Relaxed surfaces of Co6O12H5 (P21/m)

Miller indices refer to the conventional cell with roughly a = 9.3 Å, b = 8.5 Å, c = 4.3 Å, beta = 90.0°. A slab's termination, or an adsorbate's site, needn't be the most stable one. Unless it was free, the lattice is the bulk crystal's, which may come from another functional.

A (101) slab (24 Co, 20 H and 48 O atoms, net moment 8 μB), relaxed in r2SCAN+U with the first 46 atoms held:
92
Lattice="8.4868 0 0 0 10.2579 0 0 0 22.6828" pbc="T T F"
O 6.365 9.879 9.646
Co 0.734 2.949 9.754
Co 3.51 2.949 9.754
Co 6.365 2.939 9.757
O 0.706 9.891 9.804
O 3.537 9.891 9.804
O 0.701 6.088 9.981
O 3.542 6.088 9.981
O 6.365 6.137 9.977
Co 0.712 7.962 9.987
Co 3.531 7.962 9.987
Co 6.365 8.024 9.975
O 2.122 1.878 10.389
O 4.942 1.883 10.388
O 7.788 1.883 10.388
H 0.702 10.184 10.784
H 3.542 10.184 10.784
H 0.715 4.955 10.969
H 3.528 4.955 10.969
H 6.365 4.986 10.954
O 2.122 8.003 11.308
O 4.949 8.037 11.293
O 7.782 8.037 11.293
O 0.705 4.023 11.39
O 3.538 4.023 11.39
O 6.365 4.056 11.375
H 2.122 7.074 11.729
H 4.959 7.105 11.714
H 7.772 7.105 11.714
H 4.945 1.876 11.898
H 7.785 1.876 11.898
O 0.699 10.177 12.295
O 3.545 10.177 12.295
O 6.365 10.181 12.294
Co 2.122 4.036 12.708
Co 4.956 4.098 12.696
Co 7.774 4.098 12.696
O 2.122 5.923 12.706
O 4.945 5.972 12.702
O 7.785 5.972 12.702
O 4.95 2.168 12.879
O 7.78 2.168 12.879
Co 2.122 9.121 12.926
Co 4.977 9.11 12.929
Co 7.753 9.11 12.929
O 2.122 2.181 13.037
H 0.767 6.601 7.02
H 3.478 6.601 7.018
H 6.365 6.643 6.983
O 0.714 5.762 7.497
O 3.53 5.764 7.497
O 6.365 5.812 7.474
H 4.904 3.67 7.995
H 7.799 3.659 8.006
O 3.574 1.71 8.198
O 0.6 1.63 8.253
O 6.438 1.768 8.262
Co 4.959 5.939 8.75
Co 7.772 5.939 8.749
O 4.938 7.803 8.75
Co 2.122 5.828 8.771
O 2.121 7.7 8.758
O 7.793 7.802 8.75
Co 2.132 0.731 8.862
Co 4.958 0.665 8.938
O 4.949 3.974 8.916
O 7.781 3.978 8.924
Co 7.721 0.607 8.988
O 2.12 4.007 9.047
O 6.365 8.054 13.637
Co 3.473 1.214 13.698
Co 0.692 1.106 13.775
Co 6.351 1.062 13.826
O 0.705 8.086 13.77
O 3.536 8.083 13.761
O 0.697 4.256 13.933
O 3.548 4.257 13.931
O 6.364 4.358 13.925
Co 0.715 6.118 13.933
Co 3.529 6.121 13.933
Co 6.365 6.23 13.912
O 2.196 0.052 14.416
O 4.813 0.187 14.443
O 7.796 0.099 14.492
H 0.653 8.379 14.694
H 3.56 8.409 14.676
O 2.122 6.238 15.209
O 4.956 6.294 15.186
O 7.772 6.285 15.187
H 2.123 5.399 15.687
H 7.722 5.441 15.656
H 5.004 5.452 15.657

A (101) slab (24 Co, 20 H and 48 O atoms, net moment 2 μB), relaxed in r2SCAN+U with the first 46 atoms held:
92
Lattice="8.4868 0 0 0 10.2579 0 0 0 22.6828" pbc="T T F"
O 6.365 9.879 9.646
Co 0.734 2.949 9.754
Co 3.51 2.949 9.754
Co 6.365 2.939 9.757
O 0.706 9.891 9.804
O 3.537 9.891 9.804
O 0.701 6.088 9.981
O 3.542 6.088 9.981
O 6.365 6.137 9.977
Co 0.712 7.962 9.987
Co 3.531 7.962 9.987
Co 6.365 8.024 9.975
O 2.122 1.878 10.389
O 4.942 1.883 10.388
O 7.788 1.883 10.388
H 0.702 10.184 10.784
H 3.542 10.184 10.784
H 0.715 4.955 10.969
H 3.528 4.955 10.969
H 6.365 4.986 10.954
O 2.122 8.003 11.308
O 4.949 8.037 11.293
O 7.782 8.037 11.293
O 0.705 4.023 11.39
O 3.538 4.023 11.39
O 6.365 4.056 11.375
H 2.122 7.074 11.729
H 4.959 7.105 11.714
H 7.772 7.105 11.714
H 4.945 1.876 11.898
H 7.785 1.876 11.898
O 0.699 10.177 12.295
O 3.545 10.177 12.295
O 6.365 10.181 12.294
Co 2.122 4.036 12.708
Co 4.956 4.098 12.696
Co 7.774 4.098 12.696
O 2.122 5.923 12.706
O 4.945 5.972 12.702
O 7.785 5.972 12.702
O 4.95 2.168 12.879
O 7.78 2.168 12.879
Co 2.122 9.121 12.926
Co 4.977 9.11 12.929
Co 7.753 9.11 12.929
O 2.122 2.181 13.037
H 0.769 6.608 7.021
H 3.472 6.604 7.02
H 6.366 6.63 6.975
O 0.716 5.769 7.496
O 3.525 5.765 7.495
O 6.366 5.804 7.474
H 4.907 3.668 7.984
H 7.822 3.67 7.983
O 0.738 1.651 8.313
O 3.504 1.651 8.312
O 6.365 1.695 8.292
Co 4.957 5.937 8.749
Co 7.773 5.937 8.75
O 4.937 7.799 8.75
Co 2.121 5.831 8.772
O 2.123 7.706 8.76
O 7.793 7.799 8.75
O 4.937 3.963 8.908
O 7.793 3.963 8.908
Co 2.121 0.639 8.964
Co 4.976 0.594 8.967
Co 7.753 0.596 8.966
O 2.122 4.017 9.057
O 6.365 8.041 13.626
Co 0.731 1.206 13.72
Co 3.512 1.207 13.719
Co 6.365 1.158 13.715
O 0.694 8.096 13.776
O 3.55 8.097 13.775
O 0.694 4.26 13.932
O 3.55 4.261 13.933
O 6.365 4.352 13.923
Co 0.714 6.121 13.934
Co 3.53 6.121 13.935
Co 6.365 6.228 13.912
O 2.121 0.111 14.391
O 4.983 0.151 14.365
O 7.746 0.151 14.365
H 0.661 8.387 14.702
H 3.583 8.388 14.701
O 2.12 6.253 15.209
O 4.963 6.289 15.19
O 7.77 6.285 15.187
H 2.121 5.428 15.709
H 5.019 5.444 15.656
H 7.718 5.441 15.654

A (101) slab (24 Co, 20 H and 48 O atoms), relaxed in r2SCAN+U with the first 46 atoms held:
92
Lattice="8.4868 0 0 0 10.2579 0 0 0 22.6828" pbc="T T F"
O 6.365 9.879 8.394
Co 0.734 2.949 8.502
Co 3.51 2.949 8.502
Co 6.365 2.939 8.505
O 0.706 9.891 8.551
O 3.537 9.891 8.551
O 0.701 6.088 8.729
O 3.542 6.088 8.729
O 6.365 6.137 8.725
Co 0.712 7.962 8.735
Co 3.531 7.962 8.735
Co 6.365 8.024 8.723
O 2.122 1.878 9.137
O 4.942 1.883 9.136
O 7.788 1.883 9.136
H 0.702 10.184 9.532
H 3.542 10.184 9.532
H 0.715 4.955 9.717
H 3.528 4.955 9.717
H 6.365 4.986 9.702
O 4.949 8.037 10.041
O 7.782 8.037 10.041
O 0.705 4.023 10.138
O 3.538 4.023 10.138
O 6.365 4.056 10.123
O 2.122 8.003 10.056
H 2.122 7.074 10.477
H 4.959 7.105 10.462
H 7.772 7.105 10.462
H 4.945 1.876 10.646
H 7.785 1.876 10.646
O 0.699 10.177 11.043
O 3.545 10.177 11.043
O 6.365 10.181 11.042
Co 4.956 4.098 11.444
Co 7.774 4.098 11.444
O 4.945 5.972 11.45
O 7.785 5.972 11.45
Co 2.122 4.036 11.456
O 2.122 5.923 11.454
O 4.95 2.168 11.627
O 7.78 2.168 11.627
Co 2.122 9.121 11.674
Co 4.977 9.11 11.677
Co 7.753 9.11 11.677
O 2.122 2.181 11.785
H 6.366 6.632 5.727
H 0.762 6.592 5.76
H 3.482 6.596 5.764
O 0.712 5.759 6.246
O 3.531 5.76 6.245
O 6.365 5.806 6.224
H 4.913 3.642 6.742
H 7.817 3.643 6.742
O 0.691 1.667 7.075
O 3.552 1.668 7.075
O 6.365 1.695 7.083
Co 2.122 5.827 7.519
Co 4.956 5.932 7.497
Co 7.774 5.932 7.497
O 2.122 7.701 7.509
O 4.942 7.796 7.503
O 7.788 7.797 7.504
O 4.951 3.963 7.659
O 7.779 3.963 7.659
Co 2.122 0.68 7.766
Co 4.967 0.66 7.79
Co 7.763 0.66 7.79
O 2.122 4.012 7.81
Co 0.724 1.142 12.389
Co 3.519 1.142 12.389
Co 6.365 1.123 12.412
O 6.365 8.046 12.367
O 0.707 8.097 12.521
O 3.537 8.097 12.521
O 0.699 4.264 12.674
O 3.544 4.264 12.675
O 6.365 4.358 12.67
Co 0.712 6.129 12.682
Co 3.531 6.129 12.682
Co 6.365 6.232 12.661
O 2.122 0.107 13.096
O 4.935 0.137 13.105
O 7.795 0.135 13.104
H 0.67 8.417 13.437
H 3.573 8.418 13.437
O 4.955 6.298 13.934
O 7.775 6.3 13.933
O 2.121 6.257 13.953
H 5.004 5.46 14.413
H 7.725 5.465 14.417
H 2.122 5.433 14.455

A (101) slab (24 Co, 20 H and 48 O atoms), relaxed in r2SCAN+U with the first 23 atoms held:
92
Lattice="8.4868 0 0 0 10.2579 0 0 0 22.6828" pbc="T T F"
H 6.366 6.632 5.727
H 0.762 6.592 5.761
H 3.482 6.596 5.764
O 0.712 5.759 6.246
O 3.531 5.76 6.246
O 6.365 5.806 6.225
H 4.913 3.642 6.742
H 7.817 3.643 6.742
O 0.691 1.667 7.075
O 3.552 1.668 7.075
O 6.365 1.695 7.083
Co 2.122 5.827 7.519
Co 4.956 5.932 7.497
Co 7.774 5.932 7.497
O 2.122 7.701 7.509
O 4.942 7.796 7.504
O 7.788 7.797 7.504
O 4.951 3.963 7.659
O 7.779 3.963 7.659
Co 2.122 0.68 7.766
Co 4.967 0.66 7.791
Co 7.763 0.66 7.79
O 2.122 4.012 7.81
O 6.365 9.804 8.293
Co 0.736 2.949 8.499
Co 3.507 2.95 8.499
Co 6.365 2.939 8.5
O 0.709 9.887 8.55
O 3.535 9.887 8.55
O 0.702 6.091 8.74
O 3.541 6.09 8.74
O 6.365 6.181 8.724
Co 0.71 7.96 8.722
Co 3.533 7.959 8.722
Co 6.365 8.048 8.688
O 2.122 1.896 9.14
O 4.951 1.908 9.161
O 7.779 1.908 9.161
H 0.713 10.161 9.547
H 3.53 10.161 9.547
H 0.735 4.968 9.725
H 3.508 4.968 9.726
H 6.365 5.005 9.71
O 4.954 8.05 10.033
O 7.776 8.05 10.033
O 0.715 4.032 10.15
O 6.365 4.076 10.115
O 2.122 8.011 10.068
O 3.529 4.032 10.15
H 2.122 7.082 10.466
H 4.975 7.114 10.454
H 7.756 7.114 10.454
H 4.953 1.934 10.622
H 7.777 1.933 10.622
O 0.708 10.176 11.004
O 3.535 10.177 11.004
O 6.365 10.183 11.011
O 4.946 5.997 11.438
O 7.785 5.997 11.439
Co 2.122 4.046 11.51
Co 4.955 4.132 11.465
Co 7.775 4.132 11.465
O 2.122 5.908 11.459
O 4.955 2.203 11.619
O 7.775 2.203 11.619
Co 2.122 9.149 11.673
Co 4.978 9.134 11.663
Co 7.752 9.134 11.664
O 2.122 2.298 11.913
O 6.365 8.082 12.345
Co 6.365 1.137 12.384
Co 0.718 1.172 12.376
Co 3.525 1.173 12.376
O 0.705 8.125 12.52
O 3.539 8.125 12.52
O 0.693 4.31 12.699
O 3.551 4.31 12.699
O 6.365 4.395 12.683
Co 0.707 6.17 12.682
Co 3.536 6.17 12.682
Co 6.365 6.269 12.656
O 2.122 0.138 13.078
O 4.943 0.143 13.078
O 7.788 0.143 13.078
H 0.661 8.446 13.436
H 3.583 8.446 13.436
O 4.955 6.356 13.93
O 7.775 6.356 13.93
O 2.122 6.308 13.952
H 5.003 5.531 14.429
H 7.727 5.531 14.429
H 2.122 5.493 14.467

A (101) slab with H added as an adsorbate (24 Co, 21 H and 48 O atoms, net moment 3 μB), relaxed in r2SCAN+U with the first 23 atoms held:
93
Lattice="8.4868 0 0 0 10.2579 0 0 0 22.6828" pbc="T T F"
H 6.366 6.632 5.727
H 0.762 6.592 5.761
H 3.482 6.596 5.764
O 0.712 5.759 6.246
O 3.531 5.76 6.246
O 6.365 5.806 6.225
H 4.913 3.642 6.742
H 7.817 3.643 6.742
O 0.691 1.667 7.075
O 3.552 1.668 7.075
O 6.365 1.695 7.083
Co 2.122 5.827 7.519
Co 4.956 5.932 7.497
Co 7.774 5.932 7.497
O 2.122 7.701 7.509
O 4.942 7.796 7.504
O 7.788 7.797 7.504
O 4.951 3.963 7.659
O 7.779 3.963 7.659
Co 2.122 0.68 7.766
Co 4.967 0.66 7.791
Co 7.763 0.66 7.79
O 2.122 4.012 7.81
O 6.365 9.801 8.295
Co 6.365 2.94 8.497
Co 0.738 2.951 8.496
Co 3.505 2.952 8.496
O 0.709 9.884 8.544
O 3.535 9.884 8.544
O 0.702 6.091 8.739
O 3.541 6.091 8.739
O 6.365 6.18 8.725
Co 0.707 7.958 8.727
Co 3.536 7.958 8.727
Co 6.365 8.046 8.697
O 2.122 1.897 9.138
O 4.949 1.91 9.155
O 7.781 1.91 9.155
H 0.717 10.165 9.537
H 3.527 10.164 9.537
H 0.733 4.978 9.723
H 3.51 4.978 9.723
H 6.365 5.001 9.716
O 0.722 4.038 10.141
O 3.521 4.038 10.141
O 6.365 4.068 10.111
O 2.122 8.013 10.069
O 4.962 8.049 10.06
O 7.769 8.049 10.06
H 2.122 7.085 10.474
H 4.965 7.106 10.497
H 7.765 7.107 10.497
H 4.938 1.924 10.592
H 7.792 1.923 10.592
O 0.72 10.198 10.988
O 3.524 10.197 10.988
O 6.365 10.229 11.005
Co 2.121 4.055 11.503
Co 4.947 4.108 11.455
Co 7.783 4.108 11.456
O 2.121 5.914 11.464
O 4.917 5.981 11.452
O 7.812 5.981 11.454
O 4.938 2.197 11.591
O 7.792 2.197 11.591
Co 2.122 9.162 11.662
Co 4.959 9.197 11.656
Co 7.771 9.197 11.655
O 2.121 2.306 11.901
Co 0.726 1.192 12.368
Co 3.517 1.193 12.368
Co 6.365 1.188 12.373
O 0.709 8.143 12.519
O 3.535 8.143 12.519
O 6.365 8.229 12.546
O 6.365 4.208 12.683
O 0.702 4.302 12.701
O 3.541 4.302 12.701
Co 0.721 6.168 12.701
Co 3.521 6.168 12.7
Co 6.365 6.161 12.779
O 2.122 0.151 13.073
O 4.944 0.181 13.082
O 7.785 0.18 13.082
H 0.708 8.466 13.435
H 3.537 8.466 13.436
H 6.374 8.615 13.437
O 2.122 6.317 13.971
O 4.863 6.363 14.043
O 7.867 6.364 14.044
H 2.122 5.503 14.489
H 4.837 5.583 14.609
H 7.896 5.586 14.613

A (101) slab with H added as an adsorbate (24 Co, 21 H and 48 O atoms, net moment 3 μB), relaxed in r2SCAN+U with the first 23 atoms held:
93
Lattice="8.4868 0 0 0 10.2579 0 0 0 22.6828" pbc="T T F"
H 6.366 6.632 5.727
H 0.762 6.592 5.761
H 3.482 6.596 5.764
O 0.712 5.759 6.246
O 3.531 5.76 6.246
O 6.365 5.806 6.225
H 4.913 3.642 6.742
H 7.817 3.643 6.742
O 0.691 1.667 7.075
O 3.552 1.668 7.075
O 6.365 1.695 7.083
Co 2.122 5.827 7.519
Co 4.956 5.932 7.497
Co 7.774 5.932 7.497
O 2.122 7.701 7.509
O 4.942 7.796 7.504
O 7.788 7.797 7.504
O 4.951 3.963 7.659
O 7.779 3.963 7.659
Co 2.122 0.68 7.766
Co 4.967 0.66 7.791
Co 7.763 0.66 7.79
O 2.122 4.012 7.81
O 6.366 9.845 8.345
Co 0.734 2.949 8.497
Co 6.365 2.937 8.5
Co 3.507 2.951 8.496
O 3.535 9.885 8.545
O 0.708 9.885 8.552
O 0.705 6.087 8.745
O 3.538 6.088 8.743
O 6.365 6.147 8.734
Co 0.708 7.959 8.72
Co 3.538 7.959 8.718
Co 6.363 8.031 8.702
O 2.121 1.896 9.139
O 4.949 1.903 9.151
O 7.78 1.9 9.156
H 0.708 10.161 9.538
H 3.532 10.154 9.541
H 0.729 4.984 9.7
H 3.502 4.993 9.694
H 6.366 5.01 9.681
O 4.949 8.042 10.032
O 0.712 4.043 10.142
O 3.52 4.052 10.139
O 6.361 4.074 10.116
O 2.125 8.012 10.072
O 7.783 8.038 10.051
H 4.97 7.114 10.442
H 2.124 7.083 10.456
H 7.76 7.101 10.456
H 4.917 1.95 10.614
H 7.792 1.915 10.658
O 6.391 10.093 11.01
O 0.702 10.16 11.031
O 3.532 10.165 11.001
Co 2.116 4.051 11.49
Co 4.936 4.138 11.451
Co 7.779 4.12 11.456
O 2.12 5.902 11.465
O 4.946 5.996 11.457
O 7.778 5.983 11.452
O 4.886 2.244 11.597
O 7.823 2.213 11.635
Co 2.132 9.13 11.668
Co 4.976 9.112 11.661
Co 7.757 9.072 11.661
O 2.126 2.292 11.893
Co 0.779 1.182 12.367
Co 3.517 1.159 12.375
O 6.362 8.046 12.375
Co 6.302 1.188 12.482
O 0.738 8.074 12.517
O 3.533 8.105 12.524
O 0.694 4.289 12.695
O 3.537 4.304 12.692
O 6.358 4.374 12.68
Co 0.708 6.141 12.684
Co 3.532 6.162 12.69
Co 6.361 6.245 12.664
O 2.124 0.125 13.085
O 4.84 0.075 13.126
O 7.859 0.084 13.199
H 0.791 8.35 13.442
H 3.611 8.476 13.42
O 4.952 6.322 13.947
O 7.779 6.332 13.943
O 2.114 6.281 13.965
H 7.916 9.979 14.09
H 4.995 5.476 14.41
H 7.73 5.502 14.434
H 2.122 5.452 14.458

A (101) slab with H added as an adsorbate (24 Co, 21 H and 48 O atoms, net moment 1 μB), relaxed in r2SCAN+U with the first 23 atoms held:
93
Lattice="8.4868 0 0 0 10.2579 0 0 0 22.6828" pbc="T T F"
H 6.366 6.632 5.727
H 0.762 6.592 5.761
H 3.482 6.596 5.764
O 0.712 5.759 6.246
O 3.531 5.76 6.246
O 6.365 5.806 6.225
H 4.913 3.642 6.742
H 7.817 3.643 6.742
O 0.691 1.667 7.075
O 3.552 1.668 7.075
O 6.365 1.695 7.083
Co 2.122 5.827 7.519
Co 4.956 5.932 7.497
Co 7.774 5.932 7.497
O 2.122 7.701 7.509
O 4.942 7.796 7.504
O 7.788 7.797 7.504
O 4.951 3.963 7.659
O 7.779 3.963 7.659
Co 2.122 0.68 7.766
Co 4.967 0.66 7.791
Co 7.763 0.66 7.79
O 2.122 4.012 7.81
O 6.365 9.799 8.283
Co 6.367 2.942 8.498
Co 0.737 2.951 8.495
Co 3.505 2.953 8.495
O 0.709 9.888 8.562
O 3.535 9.886 8.552
O 0.702 6.092 8.738
O 3.541 6.091 8.738
O 6.365 6.181 8.722
Co 0.71 7.959 8.728
Co 3.535 7.959 8.727
Co 6.363 8.046 8.694
O 2.121 1.898 9.136
O 4.95 1.914 9.162
O 7.781 1.912 9.164
H 0.714 10.17 9.548
H 3.524 10.16 9.55
H 0.725 4.975 9.715
H 3.515 4.977 9.712
H 6.37 5.007 9.713
O 4.962 8.04 10.041
O 7.77 8.039 10.048
O 0.713 4.036 10.134
O 3.528 4.037 10.132
O 6.368 4.074 10.105
O 2.123 8.013 10.073
H 4.944 1.929 10.54
H 2.122 7.081 10.469
H 4.982 7.097 10.475
H 7.751 7.09 10.481
H 7.794 1.92 10.603
O 0.71 10.185 11.039
O 3.519 10.181 11.002
O 6.372 10.187 11.027
O 2.123 5.908 11.445
O 4.946 5.986 11.428
O 7.786 5.983 11.426
Co 2.119 4.061 11.488
Co 4.964 4.125 11.452
Co 7.769 4.118 11.458
O 4.949 2.19 11.569
O 7.79 2.18 11.612
Co 2.128 9.147 11.68
Co 4.985 9.132 11.672
Co 7.734 9.104 11.668
O 2.127 2.298 11.89
Co 0.775 1.203 12.37
Co 3.533 1.184 12.358
Co 6.318 1.181 12.355
O 0.711 8.1 12.51
O 3.548 8.119 12.519
O 6.367 8.148 12.451
O 0.695 4.295 12.687
O 3.549 4.3 12.682
O 6.364 4.316 12.685
Co 0.702 6.153 12.671
Co 3.546 6.164 12.674
Co 6.366 6.236 12.654
O 2.134 0.156 13.087
O 4.942 0.191 13.085
O 7.74 0.17 13.172
H 0.727 8.346 13.447
H 3.606 8.42 13.44
O 2.121 6.314 13.942
O 4.944 6.333 13.937
O 7.792 6.35 13.933
H 7.537 10.028 14.027
H 4.981 5.488 14.403
H 7.752 5.533 14.444
H 2.126 5.514 14.48

A (101) slab with H added as an adsorbate (24 Co, 21 H and 48 O atoms, net moment 3 μB), relaxed in r2SCAN+U with the first 23 atoms held:
93
Lattice="8.4868 0 0 0 10.2579 0 0 0 22.6828" pbc="T T F"
H 6.366 6.632 5.727
H 0.762 6.592 5.761
H 3.482 6.596 5.764
O 0.712 5.759 6.246
O 3.531 5.76 6.246
O 6.365 5.806 6.225
H 4.913 3.642 6.742
H 7.817 3.643 6.742
O 0.691 1.667 7.075
O 3.552 1.668 7.075
O 6.365 1.695 7.083
Co 2.122 5.827 7.519
Co 4.956 5.932 7.497
Co 7.774 5.932 7.497
O 2.122 7.701 7.509
O 4.942 7.796 7.504
O 7.788 7.797 7.504
O 4.951 3.963 7.659
O 7.779 3.963 7.659
Co 2.122 0.68 7.766
Co 4.967 0.66 7.791
Co 7.763 0.66 7.79
O 2.122 4.012 7.81
O 6.365 9.803 8.295
Co 6.363 2.941 8.498
Co 0.737 2.951 8.502
Co 3.507 2.95 8.502
O 0.708 9.886 8.545
O 3.535 9.885 8.535
O 0.702 6.092 8.74
O 3.542 6.09 8.741
O 6.365 6.177 8.728
Co 0.712 7.958 8.721
Co 3.531 7.957 8.718
Co 6.366 8.045 8.687
O 2.121 1.896 9.14
O 4.953 1.907 9.158
O 7.778 1.911 9.16
H 0.702 10.154 9.548
H 3.531 10.151 9.541
H 0.732 4.974 9.73
H 6.355 5.018 9.713
H 3.52 4.944 9.751
O 4.951 8.045 10.036
O 7.776 8.042 10.032
O 6.355 4.087 10.125
O 2.121 8.01 10.063
O 0.718 4.045 10.163
O 3.535 4.015 10.169
H 2.13 7.09 10.493
H 4.963 7.117 10.45
H 7.761 7.109 10.462
H 4.96 1.922 10.587
H 7.788 1.94 10.623
O 0.682 10.164 10.987
O 3.54 10.171 10.966
O 6.375 10.192 10.988
Co 2.089 4.058 11.506
Co 4.987 4.098 11.468
Co 7.781 4.133 11.483
O 2.149 5.955 11.516
O 4.922 5.968 11.479
O 7.788 5.999 11.467
O 4.965 2.187 11.593
O 7.782 2.204 11.62
Co 4.984 9.157 11.647
Co 7.74 9.133 11.654
Co 2.115 9.163 11.653
O 2.1 2.259 11.95
Co 3.504 1.161 12.343
O 6.362 8.108 12.331
Co 6.369 1.139 12.369
Co 0.715 1.161 12.378
O 0.695 8.142 12.531
O 3.543 8.245 12.536
O 3.564 4.18 12.745
O 0.679 4.317 12.721
O 6.369 4.366 12.708
Co 0.701 6.181 12.722
Co 6.37 6.256 12.685
Co 3.536 6.235 12.76
O 2.119 0.12 13.069
O 4.947 0.149 13.062
O 7.769 0.124 13.073
H 0.602 8.541 13.412
H 3.612 8.685 13.4
H 3.498 3.614 13.522
O 7.77 6.347 13.966
O 4.973 6.429 14.008
O 2.102 6.236 14.052
H 7.769 5.491 14.419
H 5.031 5.651 14.576
H 2.057 7.023 14.605

A (101) slab with H added as an adsorbate (24 Co, 21 H and 48 O atoms, net moment 1 μB), relaxed in r2SCAN+U with the first 23 atoms held:
93
Lattice="8.4868 0 0 0 10.2579 0 0 0 22.6828" pbc="T T F"
H 6.366 6.632 5.727
H 0.762 6.592 5.761
H 3.482 6.596 5.764
O 0.712 5.759 6.246
O 3.531 5.76 6.246
O 6.365 5.806 6.225
H 4.913 3.642 6.742
H 7.817 3.643 6.742
O 0.691 1.667 7.075
O 3.552 1.668 7.075
O 6.365 1.695 7.083
Co 2.122 5.827 7.519
Co 4.956 5.932 7.497
Co 7.774 5.932 7.497
O 2.122 7.701 7.509
O 4.942 7.796 7.504
O 7.788 7.797 7.504
O 4.951 3.963 7.659
O 7.779 3.963 7.659
Co 2.122 0.68 7.766
Co 4.967 0.66 7.791
Co 7.763 0.66 7.79
O 2.122 4.012 7.81
O 6.365 9.8 8.289
Co 0.736 2.95 8.5
Co 6.362 2.939 8.5
Co 3.508 2.951 8.504
O 0.709 9.886 8.545
O 3.535 9.885 8.539
O 0.701 6.092 8.738
O 3.543 6.091 8.739
O 6.365 6.176 8.728
Co 0.713 7.959 8.721
Co 3.53 7.957 8.719
Co 6.366 8.046 8.684
O 2.121 1.896 9.142
O 4.952 1.908 9.165
O 7.777 1.91 9.163
H 3.533 10.149 9.542
H 0.714 10.154 9.545
H 0.725 4.973 9.721
H 3.519 4.954 9.744
H 6.356 5.018 9.71
O 4.958 8.043 10.029
O 7.778 8.046 10.029
O 6.352 4.087 10.125
O 2.12 8.007 10.058
O 0.709 4.042 10.153
O 3.535 4.028 10.171
H 4.972 7.11 10.448
H 2.121 7.074 10.496
H 7.762 7.112 10.457
H 4.951 1.937 10.612
H 7.796 1.94 10.634
O 3.546 10.149 10.98
O 0.707 10.166 10.996
O 6.369 10.188 10.995
Co 2.08 4.081 11.495
Co 4.989 4.126 11.465
Co 7.78 4.137 11.48
O 2.131 5.979 11.481
O 4.938 5.998 11.469
O 7.788 6.003 11.459
O 4.959 2.201 11.617
O 7.789 2.203 11.631
Co 4.992 9.132 11.645
Co 2.12 9.139 11.655
Co 7.75 9.136 11.65
O 2.124 2.276 11.989
O 6.376 8.102 12.329
Co 3.512 1.147 12.358
Co 6.371 1.132 12.377
Co 0.732 1.159 12.39
O 0.696 8.141 12.527
O 3.549 8.134 12.518
O 0.679 4.327 12.709
O 3.548 4.341 12.746
O 6.368 4.388 12.704
Co 0.707 6.186 12.706
Co 3.537 6.236 12.72
Co 6.374 6.274 12.676
O 2.13 0.098 13.077
O 4.953 0.124 13.066
O 7.778 0.123 13.074
H 0.606 8.536 13.409
H 3.646 8.523 13.404
H 3.445 3.894 13.593
O 2.132 6.228 13.998
O 7.777 6.355 13.962
O 4.962 6.46 13.958
H 7.762 5.501 14.415
H 5.011 5.719 14.572
H 2.107 7 14.573

A (101) slab with H added as an adsorbate (24 Co, 21 H and 48 O atoms, net moment 3 μB), relaxed in r2SCAN+U with the first 23 atoms held:
93
Lattice="8.4868 0 0 0 10.2579 0 0 0 22.6828" pbc="T T F"
H 6.366 6.632 5.727
H 0.762 6.592 5.761
H 3.482 6.596 5.764
O 0.712 5.759 6.246
O 3.531 5.76 6.246
O 6.365 5.806 6.225
H 4.913 3.642 6.742
H 7.817 3.643 6.742
O 0.691 1.667 7.075
O 3.552 1.668 7.075
O 6.365 1.695 7.083
Co 2.122 5.827 7.519
Co 4.956 5.932 7.497
Co 7.774 5.932 7.497
O 2.122 7.701 7.509
O 4.942 7.796 7.504
O 7.788 7.797 7.504
O 4.951 3.963 7.659
O 7.779 3.963 7.659
Co 2.122 0.68 7.766
Co 4.967 0.66 7.791
Co 7.763 0.66 7.79
O 2.122 4.012 7.81
O 6.365 9.797 8.287
Co 6.365 2.943 8.499
Co 0.735 2.953 8.496
Co 3.509 2.953 8.496
O 0.709 9.885 8.546
O 3.534 9.885 8.546
O 0.703 6.09 8.738
O 3.54 6.09 8.738
O 6.365 6.179 8.723
Co 0.709 7.956 8.727
Co 3.534 7.956 8.727
Co 6.365 8.042 8.695
O 2.122 1.901 9.138
O 4.95 1.913 9.158
O 7.78 1.913 9.158
H 0.725 10.164 9.542
H 3.519 10.164 9.542
H 0.726 4.989 9.724
H 3.518 4.99 9.725
H 6.364 5.009 9.736
O 4.954 8.036 10.044
O 7.777 8.037 10.044
O 0.712 4.049 10.147
O 3.532 4.049 10.148
O 6.365 4.076 10.126
O 2.122 8.004 10.074
H 2.122 7.076 10.479
H 4.955 7.097 10.486
H 7.775 7.097 10.487
H 4.942 1.928 10.577
H 7.788 1.929 10.577
O 0.733 10.19 10.988
O 3.51 10.19 10.988
O 6.365 10.218 10.972
Co 2.121 4.047 11.501
Co 4.919 4.114 11.453
Co 7.811 4.115 11.451
O 2.122 5.901 11.476
O 4.906 5.972 11.465
O 7.825 5.974 11.464
O 4.937 2.196 11.585
O 7.792 2.196 11.585
Co 4.968 9.176 11.637
Co 7.762 9.176 11.637
Co 2.122 9.149 11.677
O 2.121 2.289 11.863
Co 6.365 1.15 12.35
Co 0.726 1.181 12.354
Co 3.517 1.181 12.355
O 6.365 8.218 12.388
O 0.701 8.128 12.52
O 3.542 8.128 12.52
O 0.704 4.278 12.706
O 3.538 4.278 12.706
O 6.367 4.274 12.703
Co 3.52 6.15 12.715
Co 0.723 6.15 12.715
Co 6.365 6.475 12.776
O 2.121 0.153 13.075
O 4.937 0.182 13.063
O 7.793 0.182 13.063
H 0.638 8.446 13.435
H 3.606 8.446 13.435
H 6.383 3.758 13.515
O 2.122 6.277 13.995
O 4.851 6.372 14.043
O 7.88 6.374 14.043
H 2.122 5.441 14.475
H 4.788 5.729 14.752
H 7.946 5.738 14.758
